Relaxed point defects in GeSb2Te4 (R3m)

Each is one defect in a periodic cell, named by the atoms that it adds and removes. Nearby atoms may have rearranged, and its site needn't be the most stable one. Unless it was free, the lattice is the bulk crystal's, which may come from another functional.

W in place of one Sb atom (Ge7Sb13Te28W, charge -1, atomic moments summing to 1.7 μB), loosely relaxed in r2SCAN+rVV10:
49
Lattice="-10.6073 3.6745 0 -2.1215 11.0235 0 0 -4.8993 -13.9827" pbc="T T T"
Ge -4.241 2.454 -13.977
Te -2.119 -3.65 -12.61
Te -4.231 0.019 -12.568
Te -10.59 3.675 -12.592
Te -2.099 3.685 -12.553
Te -8.475 7.374 -12.578
Te -8.5 0.018 -12.541
Te -6.329 3.696 -12.547
Te -6.393 1.222 -9.75
Te -8.499 4.928 -9.755
Te -2.131 1.195 -9.718
Te -6.385 8.572 -9.72
Te -10.636 0.945 -9.424
Te -4.05 5.026 -9.425
Te -10.825 8.674 -9.434
Sb -8.458 2.54 -8.063
Sb -2.078 -1.243 -7.962
Sb -4.284 2.377 -8.037
Sb -10.639 6.113 -7.968
Sb -6.333 6.159 -7.986
Sb -8.489 9.771 -7.983
W -2.141 6.122 -7.784
Te -2.166 3.831 -6.078
Te -10.762 10.951 -6.073
Te -4.11 7.252 -6.037
Te -4.252 -0.004 -5.892
Te -10.598 3.667 -5.912
Te -6.367 3.67 -5.92
Te -8.488 7.353 -5.915
Sb -4.28 4.858 -4.016
Sb -2.072 8.528 -3.954
Sb -10.649 8.561 -4.018
Sb -6.315 1.227 -3.94
Sb -2.073 1.153 -3.863
Sb -8.448 4.902 -3.93
Sb -6.416 8.621 -3.933
Te -4.221 2.417 -2.155
Te -8.439 2.454 -2.181
Te -10.579 6.135 -2.153
Te -6.334 6.135 -2.177
Te -2.101 6.118 -2.193
Te -8.488 9.782 -2.213
Te -4.192 9.792 -2.159
Ge -0.005 0.015 -0.029
Ge -6.392 3.686 -0.007
Ge -2.124 3.688 -0.045
Ge -8.464 7.342 -0.007
Ge -10.642 11.017 -0.026
Ge -6.384 11.047 -0.025

W in place of one Sb atom (Ge7Sb13Te28W, charge -3), relaxed in r2SCAN+rVV10:
49
Lattice="-10.6073 3.6745 0 -2.1215 11.0235 0 0 -4.8993 -13.9827" pbc="T T T"
Ge -6.391 -1.218 -13.972
Te -2.121 -3.643 -12.598
Te -4.225 0.013 -12.566
Te -10.591 3.679 -12.574
Te -6.315 3.706 -12.561
Te -8.491 7.365 -12.575
Te -8.507 0.04 -12.506
Te -2.102 3.689 -12.55
Te -8.482 4.947 -9.752
Te -6.378 1.238 -9.747
Te -2.106 1.22 -9.695
Te -6.351 8.578 -9.705
Te -10.616 0.907 -9.407
Te -10.917 8.725 -9.44
Te -3.986 5.065 -9.347
Sb -8.461 2.567 -8.077
Sb -8.465 9.75 -8.078
Sb -2.033 -1.188 -7.972
Sb -4.27 2.388 -7.997
Sb -10.579 6.145 -7.994
Sb -6.343 6.177 -7.96
W -2.072 6.142 -7.846
Te -2.155 3.878 -6.091
Te -4.073 7.227 -6.061
Te -10.751 10.969 -6.042
Te -4.237 -0.014 -5.873
Te -10.596 3.688 -5.891
Te -6.353 3.679 -5.896
Te -8.487 7.375 -5.896
Sb -6.249 1.226 -3.953
Sb -4.247 4.902 -4.029
Sb -10.61 8.544 -4.044
Sb -2.035 8.553 -3.993
Sb -8.433 4.899 -3.916
Sb -6.343 8.624 -3.924
Sb -2.107 1.143 -3.832
Te -8.439 2.445 -2.184
Te -2.107 6.137 -2.204
Te -8.47 9.765 -2.214
Te -4.244 2.438 -2.095
Te -10.59 6.13 -2.136
Te -6.35 6.158 -2.149
Te -4.205 9.845 -2.097
Ge -2.115 3.684 -0.061
Ge -6.365 11.058 -0.065
Ge -10.605 3.71 -0.025
Ge -8.461 7.347 -0.007
Ge -4.225 7.337 -0.009
Ge -10.645 11.016 -0.03

W in place of one Sb atom (Ge7Sb13Te28W, charge -2, atomic moments summing to 1.1 μB), loosely relaxed in r2SCAN+rVV10:
49
Lattice="-10.6073 3.6745 0 -2.1215 11.0235 0 0 -4.8993 -13.9827" pbc="T T T"
Te -2.126 -3.64 -12.608
Te -4.237 0.01 -12.575
Te -10.598 3.677 -12.587
Te -6.323 3.703 -12.562
Te -2.103 3.685 -12.559
Te -8.493 7.368 -12.576
Te -8.487 0.02 -12.543
Te -8.495 4.928 -9.757
Te -6.385 1.224 -9.737
Te -2.124 1.203 -9.71
Te -6.385 8.577 -9.696
Te -10.641 0.894 -9.415
Te -4.031 5.03 -9.392
Te -10.848 8.692 -9.445
Sb -8.473 2.542 -8.077
Sb -2.072 -1.214 -7.969
Sb -4.286 2.376 -8.009
Sb -10.618 6.134 -7.992
Sb -6.336 6.162 -7.964
Sb -8.489 9.773 -7.98
W -2.108 6.11 -7.795
Te -2.166 3.841 -6.072
Te -4.093 7.246 -6.062
Te -10.757 10.953 -6.065
Te -4.243 -0.023 -5.885
Te -10.597 3.676 -5.911
Te -6.366 3.661 -5.921
Te -8.491 7.356 -5.909
Sb -6.297 1.216 -3.957
Sb -4.282 4.869 -4.024
Sb -10.636 8.548 -4.026
Sb -2.076 8.528 -3.963
Sb -2.079 1.139 -3.87
Sb -8.45 4.878 -3.927
Sb -6.389 8.596 -3.912
Te -4.233 2.429 -2.163
Te -8.463 2.45 -2.183
Te -10.587 6.138 -2.158
Te -2.115 6.128 -2.209
Te -8.489 9.78 -2.213
Te -6.365 6.148 -2.149
Te -4.203 9.821 -2.146
Ge -2.125 3.688 -0.054
Ge -10.609 3.693 -0.024
Ge -6.388 3.675 -0.015
Ge -8.463 7.345 -0.012
Ge -4.241 7.339 -0.007
Ge -10.647 11.011 -0.032
Ge -6.387 11.056 -0.033

W in place of one Sb atom (Ge7Sb13Te28W, atomic moments summing to 2.4 μB), loosely relaxed in r2SCAN+rVV10:
49
Lattice="-10.6073 3.6745 0 -2.1215 11.0235 0 0 -4.8993 -13.9827" pbc="T T T"
Ge -4.273 2.406 -13.971
Te -8.493 0.006 -12.595
Te -10.612 3.673 -12.578
Te -6.391 3.688 -12.572
Te -4.262 7.35 -12.573
Te -8.479 7.367 -12.587
Te -4.257 0.01 -12.543
Te -2.12 3.695 -12.546
Te -10.637 1.214 -9.707
Te -2.132 1.21 -9.695
Te -8.51 4.892 -9.686
Te -4.268 4.876 -9.711
Te -10.602 8.564 -9.709
Te -6.388 8.562 -9.677
Te -6.367 1.237 -9.644
Sb -2.135 -1.239 -7.953
Sb -8.406 2.44 -7.956
Sb -2.109 6.181 -8.034
Sb -4.195 2.465 -7.937
Sb -10.593 6.101 -7.917
Sb -6.35 6.111 -7.935
Sb -8.516 9.754 -7.939
Te -6.366 3.667 -5.917
Te -8.486 7.346 -5.907
Te -4.233 7.342 -5.907
Te -10.615 11.022 -5.934
Te -4.12 0.064 -5.754
Te -10.736 3.762 -5.751
Te -2.118 3.52 -5.745
W -2.119 1.222 -4.072
Sb -6.364 1.212 -3.936
Sb -8.487 4.884 -3.91
Sb -4.218 4.883 -3.927
Sb -10.61 8.581 -3.933
Sb -6.35 8.551 -3.912
Sb -2.137 8.583 -3.917
Te -4.069 2.336 -2.365
Te -10.751 6.03 -2.364
Te -4.233 9.999 -2.353
Te -2.12 6.139 -2.153
Te -8.474 9.785 -2.161
Te -8.45 2.445 -2.148
Te -6.335 6.116 -2.13
Ge -6.383 11.03 -0.055
Ge -6.43 3.694 -0.038
Ge -2.164 3.688 -0.009
Ge -8.503 7.367 -0.05
Ge -10.633 11.035 -0.007
Ge -2.167 11.011 -0.021

W in place of one Sb atom (Ge7Sb13Te28W, charge +2, atomic moments summing to 1.1 μB), relaxed in r2SCAN+rVV10:
49
Lattice="-10.6073 3.6745 0 -2.1215 11.0235 0 0 -4.8993 -13.9827" pbc="T T T"
Ge -4.289 2.406 -13.97
Ge -10.649 6.105 -13.965
Ge -2.19 6.119 -13.981
Te -8.511 -0.013 -12.563
Te -4.251 -0.016 -12.588
Te -10.651 3.648 -12.572
Te -2.146 3.7 -12.553
Te -8.504 7.345 -12.582
Te -4.279 7.339 -12.55
Te -6.409 3.675 -12.545
Te -10.631 1.214 -9.678
Te -6.36 1.23 -9.658
Te -2.105 1.218 -9.713
Te -8.494 4.907 -9.677
Te -4.264 4.872 -9.709
Te -10.605 8.572 -9.686
Te -6.359 8.563 -9.675
Sb -2.118 -1.218 -7.993
Sb -8.384 2.468 -7.98
Sb -4.174 2.451 -7.993
Sb -2.119 6.172 -8.007
Sb -10.584 6.119 -7.921
Sb -6.34 6.127 -7.928
Sb -8.496 9.767 -7.943
Te -6.348 3.672 -5.898
Te -8.485 7.353 -5.91
Te -4.233 7.358 -5.907
Te -10.591 11.034 -5.914
Te -4.099 0.097 -5.725
Te -2.111 3.504 -5.726
Te -10.777 3.784 -5.729
W -2.12 1.22 -4.093
Sb -8.468 4.878 -3.953
Sb -10.604 8.58 -3.955
Sb -6.36 1.213 -3.943
Sb -4.206 4.907 -3.938
Sb -6.346 8.576 -3.91
Sb -2.138 8.584 -3.901
Te -4.015 2.343 -2.398
Te -10.794 6.008 -2.413
Te -4.226 10.039 -2.361
Te -8.453 2.454 -2.172
Te -6.351 6.122 -2.156
Te -2.117 6.152 -2.165
Te -8.472 9.793 -2.166
Ge -2.165 3.63 -0.008
Ge -6.453 3.67 -0.016
Ge -8.521 7.34 -0.002
Ge -6.401 10.997 -0.021

W in place of one Sb atom (Ge7Sb13Te28W, atomic moments summing to 2.5 μB), relaxed in HSE06:
49
Lattice="-10.6073 3.6745 0 -2.1215 11.0235 0 0 -4.8993 -13.9827" pbc="T T T"
Te -2.125 -3.627 -12.635
Te -8.501 0.018 -12.561
Te -4.247 0.019 -12.588
Te -10.604 3.698 -12.615
Te -6.346 3.702 -12.573
Te -2.1 3.672 -12.591
Te -8.472 7.372 -12.588
Te -6.374 1.227 -9.677
Te -2.115 1.208 -9.673
Te -8.498 4.887 -9.692
Te -6.375 8.557 -9.666
Te -10.622 0.992 -9.405
Te -4.068 4.984 -9.41
Te -10.811 8.669 -9.399
Sb -2.1 -1.238 -7.953
Sb -4.231 2.409 -7.96
Sb -8.477 2.453 -7.986
Sb -10.62 6.111 -7.965
Sb -6.345 6.118 -7.974
Sb -8.47 9.784 -7.957
W -2.121 6.111 -7.717
Te -2.135 3.833 -6.051
Te -4.102 7.251 -6.04
Te -10.743 10.934 -6.048
Te -4.251 0 -5.892
Te -10.611 3.666 -5.91
Te -6.357 3.679 -5.911
Te -8.493 7.352 -5.913
Sb -8.48 4.891 -3.98
Sb -4.238 4.901 -4.008
Sb -10.636 8.546 -3.986
Sb -2.079 8.565 -3.984
Sb -2.099 1.127 -3.874
Sb -6.292 1.258 -3.945
Sb -6.457 8.576 -3.936
Te -2.101 6.133 -2.251
Te -8.487 9.784 -2.265
Te -4.224 2.434 -2.215
Te -8.443 2.457 -2.249
Te -10.584 6.128 -2.209
Te -6.34 6.138 -2.246
Te -4.2 9.79 -2.22
Ge -0.014 0.015 -0.023
Ge -6.403 3.682 -0.007
Ge -2.135 3.705 -0.049
Ge -8.484 7.353 -0.003
Ge -4.256 7.361 0.001
Ge -10.632 11.031 -0.032
Ge -6.385 11.05 -0.019

W in place of one Sb atom (Ge7Sb13Te28W, charge -1, atomic moments summing to 1.9 μB), relaxed in HSE06:
49
Lattice="-10.6073 3.6745 0 -2.1215 11.0235 0 0 -4.8993 -13.9827" pbc="T T T"
Te -2.129 -3.64 -12.647
Te -8.502 0.02 -12.564
Te -4.242 0.032 -12.593
Te -10.6 3.691 -12.622
Te -6.345 3.691 -12.585
Te -2.101 3.688 -12.581
Te -8.478 7.373 -12.604
Te -6.386 1.226 -9.692
Te -2.119 1.192 -9.663
Te -8.494 4.919 -9.689
Te -6.379 8.564 -9.654
Te -10.644 0.921 -9.381
Te -4.02 5.032 -9.377
Te -10.843 8.678 -9.389
Sb -4.269 2.375 -8.013
Sb -8.46 2.527 -8.032
Sb -6.31 6.154 -7.961
Sb -8.494 9.766 -7.956
Sb -2.065 -1.249 -7.931
Sb -10.639 6.117 -7.939
W -2.134 6.12 -7.716
Te -2.157 3.832 -6.062
Te -4.102 7.245 -6.018
Te -10.76 10.949 -6.045
Te -4.255 -0.008 -5.877
Te -10.598 3.661 -5.904
Te -6.362 3.672 -5.906
Te -8.49 7.353 -5.907
Sb -4.287 4.846 -4.031
Sb -2.067 8.523 -3.96
Sb -10.652 8.559 -4.032
Sb -2.067 1.138 -3.869
Sb -6.296 1.234 -3.941
Sb -8.447 4.897 -3.941
Sb -6.434 8.636 -3.94
Te -2.102 6.12 -2.255
Te -8.491 9.789 -2.268
Te -4.215 2.419 -2.212
Te -8.438 2.453 -2.24
Te -10.585 6.137 -2.21
Te -6.334 6.138 -2.241
Te -4.193 9.797 -2.216
Ge -0.008 0.016 -0.033
Ge -6.398 3.688 -0.017
Ge -2.132 3.7 -0.048
Ge -8.48 7.341 -0.013
Ge -4.246 7.36 -0.004
Ge -10.645 11.029 -0.038
Ge -6.391 11.046 -0.033

W in place of one Sb atom (Ge7Sb13Te28W, charge -3), loosely relaxed in HSE06:
49
Lattice="-10.6073 3.6745 0 -2.1215 11.0235 0 0 -4.8993 -13.9827" pbc="T T T"
Te -2.136 -3.626 -12.652
Te -4.231 0.016 -12.587
Te -10.595 3.702 -12.625
Te -6.343 3.696 -12.607
Te -2.108 3.686 -12.587
Te -8.48 7.359 -12.617
Te -8.509 0.042 -12.535
Te -6.369 1.235 -9.693
Te -8.487 4.946 -9.685
Te -2.099 1.22 -9.627
Te -6.346 8.573 -9.634
Te -10.931 8.721 -9.367
Te -10.613 0.891 -9.34
Te -3.972 5.07 -9.274
Sb -8.46 2.56 -8.055
Sb -8.469 9.745 -8.067
Sb -2.014 -1.185 -7.951
Sb -4.264 2.389 -7.977
Sb -10.577 6.142 -7.967
Sb -6.328 6.18 -7.928
W -2.074 6.136 -7.787
Te -2.156 3.899 -6.074
Te -4.061 7.208 -6.04
Te -10.772 10.96 -6.007
Te -10.593 3.674 -5.887
Te -6.347 3.682 -5.877
Te -8.494 7.38 -5.88
Te -4.239 -0.014 -5.844
Sb -4.242 4.911 -4.05
Sb -10.614 8.529 -4.064
Sb -6.213 1.233 -3.954
Sb -2.009 8.54 -4.012
Sb -8.429 4.891 -3.923
Sb -6.372 8.652 -3.919
Sb -2.102 1.121 -3.83
Te -2.098 6.143 -2.268
Te -8.475 9.777 -2.269
Te -8.429 2.449 -2.241
Te -4.239 2.434 -2.154
Te -10.596 6.114 -2.189
Te -6.35 6.17 -2.215
Te -4.209 9.847 -2.145
Ge -2.121 3.703 -0.067
Ge -6.37 11.051 -0.077
Ge -10.608 3.71 -0.029
Ge -6.396 3.684 0.001
Ge -8.474 7.339 -0.018
Ge -4.239 7.336 -0.014
Ge -10.645 11.035 -0.041

W in place of one Sb atom (Ge7Sb13Te28W, charge +3), loosely relaxed in HSE06:
49
Lattice="-10.6073 3.6745 0 -2.1215 11.0235 0 0 -4.8993 -13.9827" pbc="T T T"
Ge -8.482 2.45 -13.966
Ge -4.259 2.471 -13.963
Ge -2.139 6.121 -13.978
Ge -6.368 6.164 -13.98
Te -2.111 -3.632 -12.599
Te -8.504 0.02 -12.565
Te -4.258 -0.001 -12.619
Te -10.602 3.691 -12.61
Te -6.361 3.732 -12.579
Te -2.122 3.691 -12.555
Te -8.495 7.369 -12.642
Te -6.329 1.226 -9.663
Te -2.095 1.189 -9.643
Te -8.483 4.88 -9.611
Te -6.377 8.567 -9.614
Te -10.64 0.914 -9.358
Te -3.995 5.047 -9.344
Te -10.856 8.673 -9.313
Sb -4.219 2.415 -7.975
Sb -8.447 2.455 -7.997
Sb -2.117 -1.248 -7.943
Sb -10.65 6.034 -7.901
Sb -6.341 6.156 -7.911
Sb -8.45 9.814 -7.932
W -2.071 6.106 -7.725
Te -2.145 3.859 -6.108
Te -4.039 7.228 -6.12
Te -10.775 10.887 -6.135
Te -4.264 0.005 -5.97
Te -10.616 3.653 -5.951
Te -6.371 3.672 -5.964
Te -8.5 7.359 -5.94
Sb -6.337 1.254 -3.962
Sb -8.472 4.905 -4.022
Sb -4.259 4.877 -3.996
Sb -10.641 8.563 -3.957
Sb -6.47 8.568 -3.955
Sb -2.069 1.172 -3.931
Sb -2.092 8.542 -3.908
Te -4.212 2.438 -2.259
Te -8.463 2.461 -2.257
Te -6.341 6.14 -2.281
Te -8.494 9.807 -2.281
Te -4.189 9.817 -2.263
Te -2.109 6.123 -2.227
Te -10.556 6.174 -2.249
Ge -6.425 3.681 -0.027
Ge -2.126 3.677 -0.021
Ge -10.671 11.024 -0.012

Mo in place of one Sb atom (Ge7MoSb13Te28, charge +3, atomic moments summing to 1.8 μB), relaxed in r2SCAN+rVV10:
49
Lattice="-10.6073 3.6745 0 -2.1215 11.0235 0 0 -4.8993 -13.9827" pbc="T T T"
Ge -6.431 -1.259 -13.959
Ge -2.147 -1.265 -13.971
Ge -4.275 2.442 -13.974
Ge -10.701 6.111 -13.963
Ge -6.411 6.122 -13.967
Te -4.265 -0.014 -12.586
Te -10.616 3.666 -12.578
Te -6.373 3.677 -12.554
Te -2.155 3.702 -12.551
Te -8.533 7.337 -12.573
Te -4.271 7.346 -12.562
Te -8.503 0.008 -12.539
Te -6.35 1.237 -9.735
Te -2.097 1.218 -9.694
Te -8.48 4.902 -9.732
Te -6.356 8.561 -9.696
Te -10.607 1.038 -9.47
Te -4.071 5.002 -9.477
Te -10.762 8.674 -9.446
Sb -2.095 -1.225 -7.96
Sb -4.22 2.448 -7.988
Sb -8.462 2.455 -8.027
Sb -10.606 6.121 -7.969
Sb -6.346 6.135 -7.975
Sb -8.456 9.816 -7.985
Mo -2.113 6.127 -7.771
Te -2.123 3.792 -6.064
Te -4.097 7.266 -6.071
Te -10.715 10.927 -6.077
Te -4.255 0.002 -5.924
Te -10.605 3.664 -5.945
Te -6.342 3.685 -5.929
Te -8.497 7.362 -5.943
Sb -6.324 1.256 -3.969
Sb -8.462 4.903 -3.978
Sb -4.228 4.893 -4.011
Sb -10.629 8.563 -3.968
Sb -2.084 1.162 -3.927
Sb -6.435 8.578 -3.945
Sb -2.09 8.556 -3.941
Te -4.206 2.447 -2.193
Te -8.438 2.472 -2.187
Te -10.576 6.144 -2.179
Te -6.325 6.146 -2.193
Te -2.097 6.145 -2.186
Te -8.469 9.8 -2.23
Te -4.189 9.804 -2.19
Ge -0.031 0.013 -0.006
Ge -8.491 7.33 -0.004

Mo in place of one Sb atom (Ge7MoSb13Te28, charge +1, atomic moments summing to 1.9 μB), loosely relaxed in r2SCAN+rVV10:
49
Lattice="-10.6073 3.6745 0 -2.1215 11.0235 0 0 -4.8993 -13.9827" pbc="T T T"
Ge -4.287 2.412 -13.975
Ge -10.644 6.122 -13.979
Te -8.508 -0.005 -12.577
Te -4.259 0.004 -12.563
Te -10.626 3.669 -12.569
Te -6.409 3.676 -12.554
Te -2.136 3.694 -12.554
Te -4.273 7.345 -12.567
Te -8.492 7.356 -12.581
Te -10.625 1.21 -9.708
Te -2.12 1.212 -9.69
Te -8.511 4.892 -9.685
Te -4.26 4.883 -9.709
Te -10.594 8.564 -9.69
Te -6.385 8.564 -9.677
Te -6.361 1.228 -9.643
Sb -2.124 -1.242 -7.96
Sb -8.401 2.446 -7.959
Sb -4.195 2.464 -7.956
Sb -2.103 6.182 -8.027
Sb -10.592 6.106 -7.905
Sb -6.349 6.115 -7.94
Sb -8.505 9.761 -7.923
Te -6.356 3.667 -5.921
Te -8.48 7.342 -5.905
Te -4.233 7.351 -5.913
Te -10.611 11.025 -5.931
Te -4.142 0.055 -5.791
Te -2.112 3.55 -5.768
Te -10.715 3.747 -5.77
Mo -2.118 1.229 -4.076
Sb -6.355 1.217 -3.955
Sb -8.489 4.883 -3.924
Sb -4.22 4.894 -3.933
Sb -10.607 8.575 -3.949
Sb -6.34 8.569 -3.923
Sb -2.134 8.582 -3.918
Te -10.73 6.042 -2.353
Te -4.091 2.372 -2.35
Te -4.227 9.973 -2.331
Te -8.445 2.455 -2.152
Te -2.109 6.141 -2.156
Te -8.466 9.795 -2.171
Te -6.334 6.125 -2.14
Ge -6.443 3.683 -0.033
Ge -2.165 3.673 -0.005
Ge -8.513 7.353 -0.023
Ge -6.4 11.011 -0.035
Ge -2.172 11.013 -0.01

Mo in place of one Sb atom (Ge7MoSb13Te28, charge -1, atomic moments summing to 1.8 μB), relaxed in r2SCAN+rVV10:
49
Lattice="-10.6073 3.6745 0 -2.1215 11.0235 0 0 -4.8993 -13.9827" pbc="T T T"
Ge -4.244 2.457 -13.979
Te -2.119 -3.649 -12.609
Te -4.232 0.02 -12.57
Te -10.593 3.676 -12.589
Te -2.099 3.685 -12.554
Te -8.473 7.376 -12.572
Te -8.499 0.018 -12.54
Te -6.33 3.698 -12.545
Te -8.497 4.924 -9.756
Te -6.393 1.22 -9.748
Te -2.132 1.196 -9.719
Te -6.383 8.57 -9.724
Te -10.808 8.666 -9.46
Te -10.635 0.959 -9.449
Te -4.06 5.012 -9.448
Sb -8.464 2.528 -8.061
Sb -2.074 -1.255 -7.968
Sb -4.277 2.381 -8.032
Sb -10.637 6.121 -7.978
Sb -6.32 6.152 -7.992
Sb -8.498 9.766 -7.982
Mo -2.143 6.124 -7.772
Te -2.162 3.799 -6.053
Te -4.135 7.27 -6.012
Te -10.736 10.965 -6.049
Te -4.252 -0.007 -5.894
Te -10.599 3.669 -5.913
Te -6.368 3.671 -5.923
Te -8.489 7.351 -5.917
Sb -4.276 4.856 -4.013
Sb -2.078 8.534 -3.952
Sb -10.648 8.567 -4.012
Sb -6.323 1.224 -3.947
Sb -2.075 1.165 -3.876
Sb -8.451 4.9 -3.928
Sb -6.414 8.615 -3.934
Te -4.222 2.418 -2.159
Te -8.441 2.453 -2.178
Te -10.576 6.138 -2.153
Te -6.332 6.13 -2.174
Te -2.102 6.12 -2.191
Te -8.488 9.781 -2.211
Te -4.19 9.797 -2.165
Ge -0.007 0.014 -0.027
Ge -6.393 3.687 -0.007
Ge -2.126 3.689 -0.047
Ge -8.468 7.346 -0.004
Ge -10.639 11.019 -0.025
Ge -6.387 11.05 -0.021

Mo in place of one Sb atom (Ge7MoSb13Te28, charge -3), loosely relaxed in r2SCAN+rVV10:
49
Lattice="-10.6073 3.6745 0 -2.1215 11.0235 0 0 -4.8993 -13.9827" pbc="T T T"
Ge -6.389 -1.218 -13.974
Te -2.12 -3.644 -12.594
Te -4.225 0.013 -12.564
Te -10.592 3.68 -12.574
Te -6.319 3.706 -12.557
Te -2.102 3.686 -12.551
Te -8.484 7.365 -12.574
Te -8.504 0.036 -12.509
Te -6.379 1.24 -9.751
Te -8.482 4.947 -9.751
Te -2.108 1.223 -9.693
Te -6.349 8.577 -9.709
Te -10.609 0.925 -9.421
Te -3.997 5.051 -9.354
Te -10.908 8.718 -9.445
Sb -8.47 2.555 -8.086
Sb -8.472 9.75 -8.083
Sb -2.026 -1.198 -7.978
Sb -4.266 2.399 -7.989
Sb -10.583 6.152 -7.992
Sb -6.333 6.169 -7.964
Mo -2.07 6.148 -7.856
Te -2.155 3.856 -6.064
Te -4.102 7.239 -6.031
Te -10.731 10.982 -6.007
Te -4.237 -0.016 -5.874
Te -10.596 3.686 -5.895
Te -6.358 3.68 -5.902
Te -8.488 7.376 -5.898
Sb -6.265 1.218 -3.968
Sb -4.243 4.897 -4.03
Sb -10.607 8.558 -4.033
Sb -2.037 8.556 -3.993
Sb -8.437 4.903 -3.912
Sb -6.335 8.616 -3.933
Sb -2.107 1.158 -3.849
Te -8.437 2.444 -2.182
Te -2.105 6.135 -2.2
Te -8.467 9.769 -2.212
Te -4.239 2.432 -2.1
Te -10.588 6.131 -2.132
Te -6.346 6.154 -2.149
Te -4.204 9.844 -2.107
Ge -2.119 3.682 -0.061
Ge -6.364 11.06 -0.062
Ge -10.606 3.708 -0.025
Ge -8.464 7.35 -0.007
Ge -4.229 7.344 -0.007
Ge -10.641 11.016 -0.032

Mo in place of one Sb atom (Ge7MoSb13Te28, charge -2, atomic moments summing to 1.3 μB), loosely relaxed in r2SCAN+rVV10:
49
Lattice="-10.6073 3.6745 0 -2.1215 11.0235 0 0 -4.8993 -13.9827" pbc="T T T"
Te -2.125 -3.638 -12.609
Te -4.234 0.012 -12.577
Te -10.601 3.681 -12.589
Te -6.323 3.704 -12.562
Te -2.104 3.684 -12.565
Te -8.491 7.374 -12.578
Te -8.484 0.02 -12.549
Te -6.383 1.223 -9.735
Te -2.127 1.201 -9.707
Te -8.496 4.922 -9.748
Te -6.381 8.575 -9.701
Te -10.824 8.675 -9.474
Te -10.637 0.911 -9.429
Te -4.045 5.012 -9.421
Sb -8.478 2.527 -8.068
Sb -2.073 -1.23 -7.968
Sb -4.282 2.386 -8.004
Sb -10.627 6.145 -7.989
Sb -6.327 6.156 -7.971
Sb -8.501 9.771 -7.979
Mo -2.11 6.099 -7.785
Te -2.165 3.799 -6.035
Te -4.12 7.262 -6.033
Te -10.729 10.966 -6.037
Te -4.243 -0.023 -5.89
Te -10.593 3.675 -5.915
Te -6.366 3.664 -5.927
Te -8.486 7.354 -5.913
Sb -6.308 1.215 -3.96
Sb -4.28 4.866 -4.019
Sb -2.08 8.528 -3.959
Sb -10.63 8.555 -4.023
Sb -2.076 1.148 -3.881
Sb -8.451 4.881 -3.923
Sb -6.386 8.595 -3.914
Te -4.232 2.432 -2.167
Te -8.467 2.452 -2.183
Te -10.586 6.145 -2.159
Te -2.117 6.13 -2.206
Te -8.49 9.786 -2.21
Te -6.365 6.149 -2.146
Te -4.206 9.823 -2.148
Ge -2.126 3.688 -0.056
Ge -0.005 0.019 -0.027
Ge -6.385 3.681 -0.02
Ge -4.244 7.342 -0.012
Ge -8.465 7.351 -0.013
Ge -10.642 11.014 -0.036
Ge -6.388 11.059 -0.031

Mo in place of one Sb atom (Ge7MoSb13Te28, atomic moments summing to 2.5 μB), loosely relaxed in r2SCAN+rVV10:
49
Lattice="-10.6073 3.6745 0 -2.1215 11.0235 0 0 -4.8993 -13.9827" pbc="T T T"
Te -2.139 -3.669 -12.583
Te -8.491 0.006 -12.609
Te -4.259 0.016 -12.562
Te -10.61 3.674 -12.592
Te -6.389 3.687 -12.582
Te -2.122 3.697 -12.56
Te -8.48 7.37 -12.597
Te -10.626 1.213 -9.711
Te -6.369 1.237 -9.661
Te -2.131 1.21 -9.705
Te -8.507 4.891 -9.694
Te -4.266 4.88 -9.722
Te -10.603 8.571 -9.719
Te -6.388 8.569 -9.684
Sb -2.124 -1.242 -7.963
Sb -8.4 2.442 -7.961
Sb -4.197 2.463 -7.96
Sb -6.346 6.116 -7.951
Sb -2.105 6.181 -8.035
Sb -10.59 6.107 -7.934
Sb -8.515 9.761 -7.947
Te -6.362 3.672 -5.927
Te -8.485 7.348 -5.92
Te -4.232 7.346 -5.918
Te -10.613 11.023 -5.944
Te -4.143 0.055 -5.794
Te -2.113 3.551 -5.784
Te -10.709 3.75 -5.783
Mo -2.119 1.225 -4.088
Sb -6.362 1.214 -3.95
Sb -8.486 4.889 -3.919
Sb -4.216 4.883 -3.936
Sb -10.609 8.577 -3.945
Sb -6.346 8.561 -3.924
Sb -2.136 8.585 -3.928
Te -4.093 2.352 -2.353
Te -10.727 6.043 -2.351
Te -4.232 9.975 -2.34
Te -8.451 2.449 -2.159
Te -2.117 6.136 -2.165
Te -8.472 9.789 -2.171
Te -6.333 6.123 -2.145
Ge -6.428 3.695 -0.053
Ge -8.5 7.366 -0.063
Ge -6.385 11.031 -0.064
Ge -2.164 3.694 -0.023
Ge -4.275 7.314 -0.007
Ge -10.632 11.035 -0.019
Ge -2.167 11.015 -0.031

Mo in place of one Sb atom (Ge7MoSb13Te28, atomic moments summing to 2.5 μB), relaxed in HSE06:
49
Lattice="-10.6073 3.6745 0 -2.1215 11.0235 0 0 -4.8993 -13.9827" pbc="T T T"
Te -2.143 -3.663 -12.607
Te -8.502 0.014 -12.634
Te -4.261 0.017 -12.582
Te -10.622 3.681 -12.615
Te -6.395 3.695 -12.608
Te -2.127 3.706 -12.583
Te -8.489 7.375 -12.621
Te -4.259 4.875 -9.662
Te -10.598 8.565 -9.663
Te -10.631 1.205 -9.649
Te -6.365 1.241 -9.6
Te -2.128 1.206 -9.644
Te -8.502 4.885 -9.63
Te -6.38 8.564 -9.627
Sb -2.1 6.178 -8.009
Sb -2.13 -1.244 -7.936
Sb -8.392 2.437 -7.929
Sb -4.191 2.458 -7.932
Sb -10.584 6.097 -7.912
Sb -6.34 6.111 -7.925
Sb -8.516 9.749 -7.93
Te -6.363 3.672 -5.926
Te -8.487 7.344 -5.92
Te -4.233 7.347 -5.91
Te -10.607 11.022 -5.938
Te -4.124 0.065 -5.786
Te -2.114 3.529 -5.776
Te -10.728 3.76 -5.78
Mo -2.113 1.226 -4.12
Sb -6.346 1.219 -3.959
Sb -10.606 8.559 -3.953
Sb -8.502 4.89 -3.921
Sb -4.211 4.864 -3.94
Sb -6.334 8.572 -3.933
Sb -2.144 8.592 -3.942
Te -4.068 2.338 -2.405
Te -10.74 6.04 -2.392
Te -4.232 9.995 -2.396
Te -8.458 2.451 -2.213
Te -6.335 6.126 -2.199
Te -2.115 6.131 -2.222
Te -8.467 9.796 -2.227
Ge -6.428 3.703 -0.051
Ge -8.509 7.373 -0.069
Ge -6.388 11.04 -0.062
Ge -2.168 3.694 -0.03
Ge -4.278 7.32 -0.01
Ge -10.64 11.039 -0.019
Ge -2.17 11.022 -0.037
